Relaxed structures from a DFT study of these cases:
- RuO4 adsorbed on a full inhibitor layer of 3-hexyne (bound by hexyne → C6H9* + ½ H2; 2.8 per nm²) on bare TiN(100)
- the reaction RuO4 → RuO3* + O* at a full inhibitor layer of 3-hexyne (bound by hexyne → C6H9* + ½ H2; 2.8 per nm²), less one molecule per cell, on bare TiN(100)

They can include metastable forms and reference structures, such as a clean host or a free molecule. Learned potentials proposed many of the starting structures, and made any amorphous part.

A slab (C24H36N80O4RuTi80), relaxed in r2SCAN+rVV10 with the first 80 atoms held:
225
Lattice="13.3585 0 0 0 13.3585 0 0 0 25" pbc="T T F"
N 0 0 6
N 6.679 0 6
Ti 4.676 0.668 6
Ti 11.355 0.668 6
N 2.672 1.336 6
N 9.351 1.336 6
Ti 0.668 2.004 6
Ti 7.347 2.004 6
N 5.343 2.672 6
N 12.023 2.672 6
Ti 3.34 3.34 6
Ti 10.019 3.34 6
N 1.336 4.008 6
N 8.015 4.008 6
Ti 6.011 4.676 6
Ti 12.691 4.676 6
N 4.008 5.343 6
N 10.687 5.343 6
Ti 2.004 6.011 6
Ti 8.683 6.011 6
N 0 6.679 6
N 6.679 6.679 6
Ti 4.676 7.347 6
Ti 11.355 7.347 6
N 2.672 8.015 6
N 9.351 8.015 6
Ti 0.668 8.683 6
Ti 7.347 8.683 6
N 5.343 9.351 6
N 12.023 9.351 6
Ti 3.34 10.019 6
Ti 10.019 10.019 6
N 1.336 10.687 6
N 8.015 10.687 6
Ti 6.011 11.355 6
Ti 12.691 11.355 6
N 4.008 12.023 6
N 10.687 12.023 6
Ti 2.004 12.691 6
Ti 8.683 12.691 6
Ti 0 0 8.112
Ti 6.679 0 8.112
N 4.676 0.668 8.112
N 11.355 0.668 8.112
Ti 2.672 1.336 8.112
Ti 9.351 1.336 8.112
N 0.668 2.004 8.112
N 7.347 2.004 8.112
Ti 5.343 2.672 8.112
Ti 12.023 2.672 8.112
N 3.34 3.34 8.112
N 10.019 3.34 8.112
Ti 1.336 4.008 8.112
Ti 8.015 4.008 8.112
N 6.011 4.676 8.112
N 12.691 4.676 8.112
Ti 4.008 5.343 8.112
Ti 10.687 5.343 8.112
N 2.004 6.011 8.112
N 8.683 6.011 8.112
Ti 0 6.679 8.112
Ti 6.679 6.679 8.112
N 4.676 7.347 8.112
N 11.355 7.347 8.112
Ti 2.672 8.015 8.112
Ti 9.351 8.015 8.112
N 0.668 8.683 8.112
N 7.347 8.683 8.112
Ti 5.343 9.351 8.112
Ti 12.023 9.351 8.112
N 3.34 10.019 8.112
N 10.019 10.019 8.112
Ti 1.336 10.687 8.112
Ti 8.015 10.687 8.112
N 6.011 11.355 8.112
N 12.691 11.355 8.112
Ti 4.008 12.023 8.112
Ti 10.687 12.023 8.112
N 2.004 12.691 8.112
N 8.683 12.691 8.112
Ti 4.699 0.657 10.217
N 2.668 1.33 10.243
Ti 0.638 2.005 10.227
Ti 7.363 1.985 10.219
N 5.349 2.674 10.233
Ti 10.053 3.337 10.246
Ti 3.347 3.359 10.217
N 1.331 4.007 10.236
N 8.019 4.007 10.24
Ti 5.988 4.703 10.223
Ti 12.659 4.664 10.206
N 4.004 5.349 10.241
Ti 2.029 6.004 10.234
Ti 8.687 6.01 10.245
N 0.009 6.686 10.239
Ti 4.702 7.343 10.232
Ti 11.354 7.358 10.23
N 2.67 8.016 10.245
Ti 0.649 8.742 10.207
Ti 7.324 8.683 10.237
N 12.015 9.347 10.228
N 5.337 9.357 10.247
Ti 3.343 10.018 10.223
Ti 10.036 10.046 10.242
N 1.338 10.687 10.234
Ti 6.036 11.358 10.224
N 4.008 12.024 10.237
N 10.682 12.027 10.247
Ti 1.971 12.652 10.211
Ti 8.686 12.686 10.244
N 6.689 13.357 10.247
Ti 11.34 0.653 10.257
N 9.356 1.336 10.269
N 12.024 2.658 10.264
N 10.683 5.352 10.256
N 6.689 6.679 10.253
N 9.346 8.023 10.252
N 8.022 10.68 10.259
Ti 12.679 11.333 10.274
N 13.346 13.348 10.286
Ti 2.677 1.344 12.218
Ti 5.344 2.669 12.223
Ti 1.339 4.009 12.227
Ti 8.019 4.035 12.226
Ti 0.005 6.677 12.217
Ti 2.681 8.003 12.229
Ti 9.338 7.997 12.249
Ti 4.021 12.037 12.221
Ti 0.011 0.009 12.348
N 4.665 0.675 12.345
N 7.335 2.042 12.283
N 6.02 4.649 12.308
N 12.717 4.705 12.26
N 4.666 7.371 12.327
N 11.36 7.351 12.334
N 0.695 8.654 12.294
N 7.345 8.659 12.316
N 3.347 10.02 12.331
N 9.993 10.001 12.3
N 12.686 11.31 12.305
N 6.007 11.386 12.298
N 2.024 12.708 12.328
N 8.673 12.683 12.347
Ti 6.668 0.008 12.427
N 11.351 0.692 12.361
Ti 9.32 1.357 12.371
N 0.688 1.986 12.352
Ti 12.048 2.691 12.425
N 3.334 3.325 12.36
N 10.003 3.344 12.362
Ti 3.993 5.323 12.396
Ti 10.704 5.313 12.394
N 1.993 6.018 12.369
N 8.687 6.007 12.383
Ti 6.634 6.666 12.386
Ti 5.347 9.362 12.417
Ti 7.978 10.675 12.367
Ti 12.028 9.329 12.607
Ti 1.414 10.689 12.673
Ti 10.624 12.05 12.67
O 12.152 9.589 14.324
O 1.318 10.712 14.402
Ru 12.798 11.533 14.448
O 10.803 11.945 14.389
C 6.635 0.243 14.613
C 12.5 3.034 14.639
C 4.014 5.343 14.635
C 5.401 9.624 14.621
H 8.746 8.338 14.662
C 7.719 0.88 14.847
H 8.892 2.594 14.788
C 11.751 4.036 14.788
C 11.082 5.231 14.75
C 5.145 5.886 14.804
C 6.402 6.41 14.793
H 12.847 6.512 14.802
C 6.594 10.031 14.807
C 7.915 10.342 14.792
C 8.91 1.508 14.925
H 4.385 1.858 14.853
H 7.603 4.6 14.933
H 11.336 7.384 15.043
H 6.46 7.486 14.974
H 9.948 9.629 14.99
H 8.197 11.378 14.988
H 4.719 12.707 14.985
H 1.038 2.241 15.067
H 10.046 5.18 15.081
H 1.96 5.394 15.153
H 3.851 8.326 15.238
C 8.933 9.289 15.191
H 10.986 0.968 15.293
H 8.472 6.111 15.261
C 11.847 6.447 15.258
H 3.432 10.013 15.304
H 13.103 1.157 15.446
H 2.738 3.851 15.405
C 7.525 5.593 15.397
C 5.415 0.045 15.47
C 0.027 2.21 15.499
C 2.887 4.932 15.519
C 4.247 9.312 15.518
C 10.029 0.994 15.808
C 4.693 1.356 15.779
O 13.162 12.556 15.754
H 9.823 13.342 16.152
H 5.346 2.042 16.32
H 12.019 6.391 16.338
H 8.861 9.04 16.256
H 3.795 1.18 16.376
H 5.709 12.917 16.406
H 7.385 5.422 16.469
H 10.132 1.652 16.676
C 0.057 2.66 16.954
H 0.346 3.71 17.032
C 3.106 5.281 16.988
C 4.592 9.325 17.003
H 3.231 6.358 17.109
H 5.348 8.571 17.233
H 4.991 10.299 17.294
H 12.43 2.547 17.407
H 4.008 4.794 17.364
H 0.765 2.058 17.527
H 2.262 4.961 17.602
H 3.707 9.125 17.61

A slab (C24H36N80O4RuTi80), relaxed in r2SCAN+rVV10 with the first 80 atoms held:
225
Lattice="13.3585 0 0 0 13.3585 0 0 0 25" pbc="T T F"
N 0 0 6
N 6.679 0 6
Ti 4.676 0.668 6
Ti 11.355 0.668 6
N 2.672 1.336 6
N 9.351 1.336 6
Ti 0.668 2.004 6
Ti 7.347 2.004 6
N 5.343 2.672 6
N 12.023 2.672 6
Ti 3.34 3.34 6
Ti 10.019 3.34 6
N 1.336 4.008 6
N 8.015 4.008 6
Ti 6.011 4.676 6
Ti 12.691 4.676 6
N 4.008 5.343 6
N 10.687 5.343 6
Ti 2.004 6.011 6
Ti 8.683 6.011 6
N 0 6.679 6
N 6.679 6.679 6
Ti 4.676 7.347 6
Ti 11.355 7.347 6
N 2.672 8.015 6
N 9.351 8.015 6
Ti 0.668 8.683 6
Ti 7.347 8.683 6
N 5.343 9.351 6
N 12.023 9.351 6
Ti 3.34 10.019 6
Ti 10.019 10.019 6
N 1.336 10.687 6
N 8.015 10.687 6
Ti 6.011 11.355 6
Ti 12.691 11.355 6
N 4.008 12.023 6
N 10.687 12.023 6
Ti 2.004 12.691 6
Ti 8.683 12.691 6
Ti 0 0 8.112
Ti 6.679 0 8.112
N 4.676 0.668 8.112
N 11.355 0.668 8.112
Ti 2.672 1.336 8.112
Ti 9.351 1.336 8.112
N 0.668 2.004 8.112
N 7.347 2.004 8.112
Ti 5.343 2.672 8.112
Ti 12.023 2.672 8.112
N 3.34 3.34 8.112
N 10.019 3.34 8.112
Ti 1.336 4.008 8.112
Ti 8.015 4.008 8.112
N 6.011 4.676 8.112
N 12.691 4.676 8.112
Ti 4.008 5.343 8.112
Ti 10.687 5.343 8.112
N 2.004 6.011 8.112
N 8.683 6.011 8.112
Ti 0 6.679 8.112
Ti 6.679 6.679 8.112
N 4.676 7.347 8.112
N 11.355 7.347 8.112
Ti 2.672 8.015 8.112
Ti 9.351 8.015 8.112
N 0.668 8.683 8.112
N 7.347 8.683 8.112
Ti 5.343 9.351 8.112
Ti 12.023 9.351 8.112
N 3.34 10.019 8.112
N 10.019 10.019 8.112
Ti 1.336 10.687 8.112
Ti 8.015 10.687 8.112
N 6.011 11.355 8.112
N 12.691 11.355 8.112
Ti 4.008 12.023 8.112
Ti 10.687 12.023 8.112
N 2.004 12.691 8.112
N 8.683 12.691 8.112
Ti 4.703 0.66 10.217
Ti 11.337 0.687 10.243
N 2.671 1.331 10.237
Ti 0.643 2.012 10.215
Ti 7.368 1.984 10.221
N 5.351 2.676 10.232
Ti 10.046 3.331 10.234
Ti 3.348 3.36 10.216
N 1.335 4.02 10.243
N 8.02 4.008 10.237
Ti 6.004 4.707 10.214
Ti 12.671 4.695 10.228
N 3.998 5.353 10.243
Ti 8.692 6.017 10.245
Ti 2.001 6.058 10.231
N 0.004 6.683 10.231
Ti 4.679 7.358 10.241
Ti 11.394 7.355 10.238
N 2.674 8.018 10.239
Ti 7.317 8.678 10.237
N 12.019 9.347 10.233
Ti 3.319 9.988 10.24
Ti 10.025 10.009 10.245
N 1.341 10.683 10.23
Ti 6.031 11.347 10.237
Ti 12.714 11.305 10.217
N 4.009 12.013 10.246
Ti 1.989 12.655 10.21
Ti 8.653 12.691 10.231
N 6.677 13.356 10.24
N 13.348 13.352 10.243
N 9.354 1.331 10.251
N 12.028 2.677 10.258
N 10.682 5.348 10.267
N 6.678 6.682 10.261
N 9.353 8.012 10.257
Ti 0.661 8.699 10.305
N 5.334 9.358 10.258
N 8.023 10.675 10.257
N 10.688 12.023 10.251
Ti -0.001 0.018 12.223
Ti 2.678 1.348 12.211
Ti 5.344 2.663 12.218
Ti 1.347 3.991 12.227
Ti 8.011 4.015 12.222
Ti 4.021 12.04 12.23
Ti 10.679 12.035 12.237
N 0.694 1.992 12.334
N 7.343 2.034 12.3
N 9.998 3.317 12.324
N 6.023 4.643 12.297
N 12.71 4.687 12.296
N 2.016 5.981 12.295
N 11.32 7.333 12.324
N 4.679 7.371 12.327
Ti 9.335 8.002 12.255
N 0.674 8.675 12.295
N 7.348 8.657 12.323
N 10.013 10.019 12.339
N 3.359 10.052 12.313
N 6.006 11.39 12.313
N 12.674 11.393 12.3
N 2.01 12.713 12.348
N 8.687 12.667 12.321
Ti 6.677 0.015 12.397
N 4.66 0.678 12.352
N 11.363 0.661 12.371
Ti 9.333 1.326 12.366
Ti 12.041 2.668 12.399
N 3.341 3.325 12.354
Ti 4.018 5.304 12.36
Ti 10.678 5.3 12.41
N 8.681 6 12.389
Ti 6.655 6.657 12.418
Ti 7.991 10.683 12.368
Ti 5.36 9.381 12.456
Ti 13.336 6.619 12.638
Ti 2.739 7.994 12.641
Ti 11.989 9.376 12.688
Ti 1.346 10.741 12.7
Ru 0.601 8.809 14.27
O 0.056 6.83 14.359
O 2.492 8.056 14.353
O 12.036 9.427 14.442
O 1.279 10.719 14.448
C 6.689 0.276 14.633
C 3.92 5.297 14.64
C 12.417 2.848 14.66
C 6.317 6.363 14.729
H 8.744 8.318 14.707
C 5.477 9.674 14.679
C 7.88 0.676 14.814
C 9.198 1.016 14.795
C 11.579 3.775 14.806
H 9.667 4.502 14.762
C 10.705 4.838 14.761
C 5.041 5.833 14.78
C 6.686 10.067 14.79
C 8.007 10.348 14.793
H 10.084 12.383 14.766
H 2.322 3.935 14.858
H 7.447 4.521 14.94
H 11.232 0.34 15.042
H 13.174 0.889 15.049
H 9.447 2.058 15.007
H 6.357 7.428 14.979
H 10.014 9.526 15.039
H 8.286 11.383 14.984
H 1.903 5.631 15.074
H 4.685 0.658 15.178
H 10.676 6.982 15.214
C 8.974 9.264 15.224
H 0.945 2.18 15.293
C 2.669 4.881 15.304
H 8.376 6.003 15.252
C 10.225 13.356 15.258
C 13.251 1.908 15.45
C 7.406 5.529 15.38
H 5.182 12.358 15.386
C 5.519 0.034 15.526
H 3.604 10.089 15.592
C 10.95 6.033 15.68
H 4.131 8.461 15.769
C 4.497 9.489 15.801
H 12.002 6.115 15.934
H 8.868 9.032 16.29
H 10.156 13.154 16.332
H 7.239 5.386 16.453
H 10.367 5.922 16.599
C 2.801 4.708 16.815
C 12.931 1.907 16.941
C 5.799 0.305 17
H 6.105 1.343 17.147
H 11.901 1.593 17.112
H 3.548 3.952 17.063
H 1.845 4.406 17.249
C 5.075 9.808 17.174
H 5.434 10.838 17.229
H 3.104 5.65 17.275
H 13.048 2.91 17.353
H 5.921 9.153 17.399
H 6.607 13.023 17.359
H 0.235 1.228 17.481
H 4.914 0.115 17.611
H 4.323 9.669 17.953

A slab (C24H36N80O4RuTi80), relaxed in r2SCAN+rVV10 with the first 80 atoms held:
225
Lattice="13.3585 0 0 0 13.3585 0 0 0 25" pbc="T T F"
N 0 0 6
N 6.679 0 6
Ti 4.676 0.668 6
Ti 11.355 0.668 6
N 2.672 1.336 6
N 9.351 1.336 6
Ti 0.668 2.004 6
Ti 7.347 2.004 6
N 5.343 2.672 6
N 12.023 2.672 6
Ti 3.34 3.34 6
Ti 10.019 3.34 6
N 1.336 4.008 6
N 8.015 4.008 6
Ti 6.011 4.676 6
Ti 12.691 4.676 6
N 4.008 5.343 6
N 10.687 5.343 6
Ti 2.004 6.011 6
Ti 8.683 6.011 6
N 0 6.679 6
N 6.679 6.679 6
Ti 4.676 7.347 6
Ti 11.355 7.347 6
N 2.672 8.015 6
N 9.351 8.015 6
Ti 0.668 8.683 6
Ti 7.347 8.683 6
N 5.343 9.351 6
N 12.023 9.351 6
Ti 3.34 10.019 6
Ti 10.019 10.019 6
N 1.336 10.687 6
N 8.015 10.687 6
Ti 6.011 11.355 6
Ti 12.691 11.355 6
N 4.008 12.023 6
N 10.687 12.023 6
Ti 2.004 12.691 6
Ti 8.683 12.691 6
Ti 0 0 8.112
Ti 6.679 0 8.112
N 4.676 0.668 8.112
N 11.355 0.668 8.112
Ti 2.672 1.336 8.112
Ti 9.351 1.336 8.112
N 0.668 2.004 8.112
N 7.347 2.004 8.112
Ti 5.343 2.672 8.112
Ti 12.023 2.672 8.112
N 3.34 3.34 8.112
N 10.019 3.34 8.112
Ti 1.336 4.008 8.112
Ti 8.015 4.008 8.112
N 6.011 4.676 8.112
N 12.691 4.676 8.112
Ti 4.008 5.343 8.112
Ti 10.687 5.343 8.112
N 2.004 6.011 8.112
N 8.683 6.011 8.112
Ti 0 6.679 8.112
Ti 6.679 6.679 8.112
N 4.676 7.347 8.112
N 11.355 7.347 8.112
Ti 2.672 8.015 8.112
Ti 9.351 8.015 8.112
N 0.668 8.683 8.112
N 7.347 8.683 8.112
Ti 5.343 9.351 8.112
Ti 12.023 9.351 8.112
N 3.34 10.019 8.112
N 10.019 10.019 8.112
Ti 1.336 10.687 8.112
Ti 8.015 10.687 8.112
N 6.011 11.355 8.112
N 12.691 11.355 8.112
Ti 4.008 12.023 8.112
Ti 10.687 12.023 8.112
N 2.004 12.691 8.112
N 8.683 12.691 8.112
Ti 4.699 0.657 10.217
N 2.667 1.33 10.243
Ti 0.639 2.006 10.228
Ti 7.364 1.985 10.219
N 5.349 2.674 10.233
Ti 10.052 3.337 10.246
Ti 3.346 3.358 10.216
N 1.331 4.007 10.234
N 8.019 4.007 10.24
Ti 5.99 4.705 10.222
Ti 12.659 4.664 10.207
N 4.005 5.35 10.241
Ti 2.029 6.003 10.233
Ti 8.686 6.011 10.244
N 0.009 6.686 10.239
Ti 4.704 7.346 10.23
Ti 11.353 7.357 10.23
N 2.67 8.016 10.245
Ti 0.649 8.743 10.206
Ti 7.325 8.682 10.237
N 12.015 9.346 10.228
N 5.337 9.358 10.247
Ti 3.342 10.018 10.223
Ti 10.037 10.046 10.243
N 1.338 10.687 10.235
Ti 6.036 11.357 10.225
N 4.008 12.024 10.237
N 10.683 12.027 10.247
Ti 1.97 12.652 10.212
Ti 8.687 12.686 10.244
N 6.689 13.356 10.247
Ti 11.341 0.653 10.259
N 9.356 1.336 10.269
N 12.024 2.658 10.267
N 10.682 5.352 10.255
N 6.688 6.679 10.253
N 9.346 8.023 10.252
N 8.023 10.68 10.259
Ti 12.679 11.333 10.275
N 13.346 13.348 10.286
Ti 2.676 1.344 12.219
Ti 5.342 2.669 12.222
Ti 1.342 4.011 12.228
Ti 8.017 4.034 12.225
Ti 0.005 6.675 12.215
Ti 2.68 8.003 12.228
Ti 9.338 7.997 12.249
Ti 4.021 12.037 12.221
Ti 0.011 0.009 12.349
N 4.665 0.676 12.345
N 7.334 2.042 12.283
N 6.019 4.648 12.308
N 12.715 4.707 12.262
N 11.36 7.349 12.337
N 4.666 7.372 12.327
N 0.695 8.653 12.296
N 7.345 8.658 12.318
N 3.347 10.02 12.331
N 9.994 10 12.301
N 12.686 11.308 12.307
N 6.008 11.388 12.297
N 2.024 12.708 12.328
N 8.674 12.683 12.348
Ti 6.668 0.009 12.426
N 11.352 0.693 12.364
Ti 9.321 1.356 12.372
N 0.689 1.987 12.353
Ti 12.052 2.696 12.423
N 3.334 3.326 12.356
N 10.002 3.343 12.359
Ti 3.999 5.329 12.38
Ti 10.7 5.312 12.396
N 1.993 6.019 12.365
N 8.685 6.006 12.383
Ti 6.635 6.666 12.396
Ti 5.347 9.363 12.417
Ti 7.979 10.677 12.366
Ti 12.028 9.325 12.611
Ti 1.414 10.689 12.674
Ti 10.626 12.049 12.673
O 12.153 9.583 14.327
O 1.319 10.709 14.403
Ru 12.799 11.529 14.449
O 10.803 11.943 14.391
C 6.636 0.24 14.613
C 3.961 5.335 14.647
C 5.407 9.64 14.618
C 12.532 3.05 14.656
C 11.005 5.179 14.737
H 8.73 8.336 14.672
C 7.719 0.879 14.848
H 8.886 2.596 14.791
C 11.747 4.023 14.79
H 2.024 4.445 14.812
C 5.09 5.871 14.802
C 6.358 6.394 14.765
C 6.601 10.042 14.806
C 7.923 10.347 14.793
C 8.909 1.51 14.923
H 4.368 1.842 14.879
H 7.556 4.585 14.93
H 12.658 6.591 14.898
H 9.962 5.044 15.022
H 6.407 7.467 14.969
H 9.95 9.615 14.981
H 8.211 11.382 14.987
H 4.726 12.692 14.981
H 1.072 2.244 15.072
H 11.08 7.333 15.085
H 3.858 8.348 15.235
C 8.934 9.287 15.192
H 10.99 0.987 15.295
H 8.42 6.095 15.279
C 11.653 6.434 15.308
H 1.796 6.913 15.314
H 3.437 10.033 15.296
H 13.127 1.153 15.405
C 2.758 4.967 15.442
C 7.47 5.578 15.395
C 5.419 0.03 15.47
C 0.056 2.203 15.492
C 4.252 9.334 15.514
C 10.03 0.999 15.806
C 4.69 1.332 15.796
O 13.161 12.556 15.753
C 2.09 6.185 16.076
H 9.833 13.341 16.139
H 3.042 4.247 16.218
H 5.343 2.018 16.339
H 8.868 9.047 16.259
H 3.799 1.143 16.399
H 11.772 6.367 16.395
H 5.719 12.894 16.401
H 7.309 5.403 16.464
H 1.192 5.895 16.624
H 10.123 1.649 16.681
H 2.774 6.684 16.764
C 0.078 2.601 16.963
C 4.591 9.35 17
H 0.406 3.635 17.087
H 5.349 8.598 17.234
H 4.986 10.324 17.293
H 12.439 2.51 17.395
H 0.751 1.949 17.523
H 3.704 9.148 17.603

A slab (C24H36N80O4RuTi80), relaxed in r2SCAN+rVV10 with the first 80 atoms held:
225
Lattice="13.3585 0 0 0 13.3585 0 0 0 25" pbc="T T F"
N 0 0 6
N 6.679 0 6
Ti 4.676 0.668 6
Ti 11.355 0.668 6
N 2.672 1.336 6
N 9.351 1.336 6
Ti 0.668 2.004 6
Ti 7.347 2.004 6
N 5.343 2.672 6
N 12.023 2.672 6
Ti 3.34 3.34 6
Ti 10.019 3.34 6
N 1.336 4.008 6
N 8.015 4.008 6
Ti 6.011 4.676 6
Ti 12.691 4.676 6
N 4.008 5.343 6
N 10.687 5.343 6
Ti 2.004 6.011 6
Ti 8.683 6.011 6
N 0 6.679 6
N 6.679 6.679 6
Ti 4.676 7.347 6
Ti 11.355 7.347 6
N 2.672 8.015 6
N 9.351 8.015 6
Ti 0.668 8.683 6
Ti 7.347 8.683 6
N 5.343 9.351 6
N 12.023 9.351 6
Ti 3.34 10.019 6
Ti 10.019 10.019 6
N 1.336 10.687 6
N 8.015 10.687 6
Ti 6.011 11.355 6
Ti 12.691 11.355 6
N 4.008 12.023 6
N 10.687 12.023 6
Ti 2.004 12.691 6
Ti 8.683 12.691 6
Ti 0 0 8.112
Ti 6.679 0 8.112
N 4.676 0.668 8.112
N 11.355 0.668 8.112
Ti 2.672 1.336 8.112
Ti 9.351 1.336 8.112
N 0.668 2.004 8.112
N 7.347 2.004 8.112
Ti 5.343 2.672 8.112
Ti 12.023 2.672 8.112
N 3.34 3.34 8.112
N 10.019 3.34 8.112
Ti 1.336 4.008 8.112
Ti 8.015 4.008 8.112
N 6.011 4.676 8.112
N 12.691 4.676 8.112
Ti 4.008 5.343 8.112
Ti 10.687 5.343 8.112
N 2.004 6.011 8.112
N 8.683 6.011 8.112
Ti 0 6.679 8.112
Ti 6.679 6.679 8.112
N 4.676 7.347 8.112
N 11.355 7.347 8.112
Ti 2.672 8.015 8.112
Ti 9.351 8.015 8.112
N 0.668 8.683 8.112
N 7.347 8.683 8.112
Ti 5.343 9.351 8.112
Ti 12.023 9.351 8.112
N 3.34 10.019 8.112
N 10.019 10.019 8.112
Ti 1.336 10.687 8.112
Ti 8.015 10.687 8.112
N 6.011 11.355 8.112
N 12.691 11.355 8.112
Ti 4.008 12.023 8.112
Ti 10.687 12.023 8.112
N 2.004 12.691 8.112
N 8.683 12.691 8.112
Ti 4.703 0.661 10.216
Ti 11.337 0.687 10.243
N 2.671 1.33 10.235
Ti 0.643 2.011 10.214
Ti 7.368 1.985 10.222
N 5.351 2.676 10.231
Ti 10.045 3.331 10.233
Ti 3.349 3.359 10.217
N 1.335 4.02 10.243
N 8.02 4.009 10.237
Ti 6.002 4.706 10.216
Ti 12.67 4.696 10.228
N 3.998 5.352 10.244
Ti 8.692 6.017 10.246
Ti 2.001 6.058 10.231
N 0.004 6.683 10.231
Ti 4.679 7.357 10.242
Ti 11.395 7.355 10.238
N 2.674 8.017 10.239
Ti 7.317 8.679 10.238
N 12.019 9.346 10.232
Ti 3.319 9.987 10.239
Ti 10.025 10.009 10.244
N 1.34 10.683 10.23
Ti 6.031 11.346 10.236
Ti 12.713 11.305 10.217
N 4.009 12.013 10.244
Ti 1.989 12.655 10.21
Ti 8.653 12.691 10.231
N 6.677 13.356 10.24
N 13.348 13.352 10.242
N 9.354 1.331 10.25
N 12.028 2.677 10.259
N 10.682 5.348 10.267
N 6.678 6.682 10.262
N 9.353 8.012 10.258
Ti 0.661 8.698 10.309
N 5.334 9.358 10.259
N 8.024 10.676 10.257
N 10.688 12.023 10.25
Ti -0.001 0.017 12.223
Ti 2.677 1.348 12.21
Ti 5.343 2.661 12.221
Ti 1.346 3.989 12.225
Ti 8.01 4.016 12.222
Ti 4.021 12.039 12.228
Ti 10.679 12.035 12.237
N 4.66 0.675 12.344
N 0.693 1.992 12.332
N 7.344 2.034 12.299
N 9.998 3.317 12.323
N 6.023 4.644 12.3
N 12.71 4.687 12.295
N 2.016 5.979 12.294
N 11.321 7.332 12.326
N 4.679 7.373 12.328
Ti 9.335 8.002 12.255
N 0.673 8.676 12.295
N 7.347 8.659 12.325
N 10.014 10.019 12.34
N 3.359 10.052 12.313
N 6.007 11.392 12.309
N 12.674 11.393 12.302
N 2.01 12.711 12.35
N 8.688 12.668 12.322
Ti 6.679 0.018 12.396
N 11.362 0.661 12.372
Ti 9.332 1.326 12.369
Ti 12.04 2.667 12.395
N 3.339 3.324 12.356
Ti 4.018 5.299 12.367
Ti 10.678 5.301 12.413
N 8.681 6 12.389
Ti 6.654 6.659 12.415
Ti 7.992 10.685 12.367
Ti 5.361 9.384 12.459
Ti 13.337 6.619 12.64
Ti 2.74 7.993 12.642
Ti 11.987 9.374 12.688
Ti 1.347 10.741 12.701
Ru 0.605 8.794 14.271
O 0.06 6.817 14.363
O 2.497 8.046 14.357
O 12.039 9.417 14.441
O 1.281 10.708 14.448
C 6.674 0.283 14.636
C 3.942 5.299 14.64
C 12.428 2.839 14.661
C 6.33 6.382 14.738
H 8.733 8.324 14.706
C 5.472 9.709 14.68
C 7.866 0.677 14.816
C 9.184 1.023 14.791
H 4.428 1.89 14.8
C 11.588 3.762 14.805
H 9.676 4.489 14.759
C 10.714 4.827 14.758
C 5.059 5.847 14.784
C 6.684 10.094 14.792
C 8.008 10.359 14.793
H 10.095 12.402 14.778
H 13.167 0.871 15.037
H 9.42 2.069 15.003
H 2.459 3.854 15.022
H 7.45 4.535 14.95
H 1.888 5.524 14.989
H 6.37 7.448 14.982
H 10.009 9.525 15.042
H 8.3 11.392 14.981
H 11.222 0.375 15.052
H 4.779 12.753 15.076
H 0.966 2.146 15.238
H 8.395 6.011 15.237
H 10.677 6.967 15.227
C 8.967 9.268 15.225
C 10.22 0.019 15.266
C 2.706 4.88 15.334
C 13.273 1.892 15.429
C 7.423 5.547 15.381
C 5.476 0.117 15.516
H 3.589 10.112 15.577
C 4.76 1.448 15.747
C 10.956 6.016 15.686
H 4.132 8.491 15.768
C 4.486 9.523 15.796
H 12.009 6.1 15.939
H 5.422 2.169 16.23
H 8.857 9.037 16.29
H 10.149 13.183 16.341
H 3.876 1.311 16.375
H 7.267 5.416 16.458
H 5.778 13.056 16.481
H 10.375 5.896 16.606
C 12.999 1.903 16.93
C 2.804 4.95 16.856
H 11.968 1.612 17.135
H 3.605 4.309 17.23
H 3.011 5.975 17.167
C 5.051 9.857 17.172
H 5.397 10.891 17.22
H 13.151 2.905 17.333
H 1.864 4.636 17.316
H 5.902 9.213 17.407
H 0.305 1.211 17.451
H 4.294 9.715 17.946
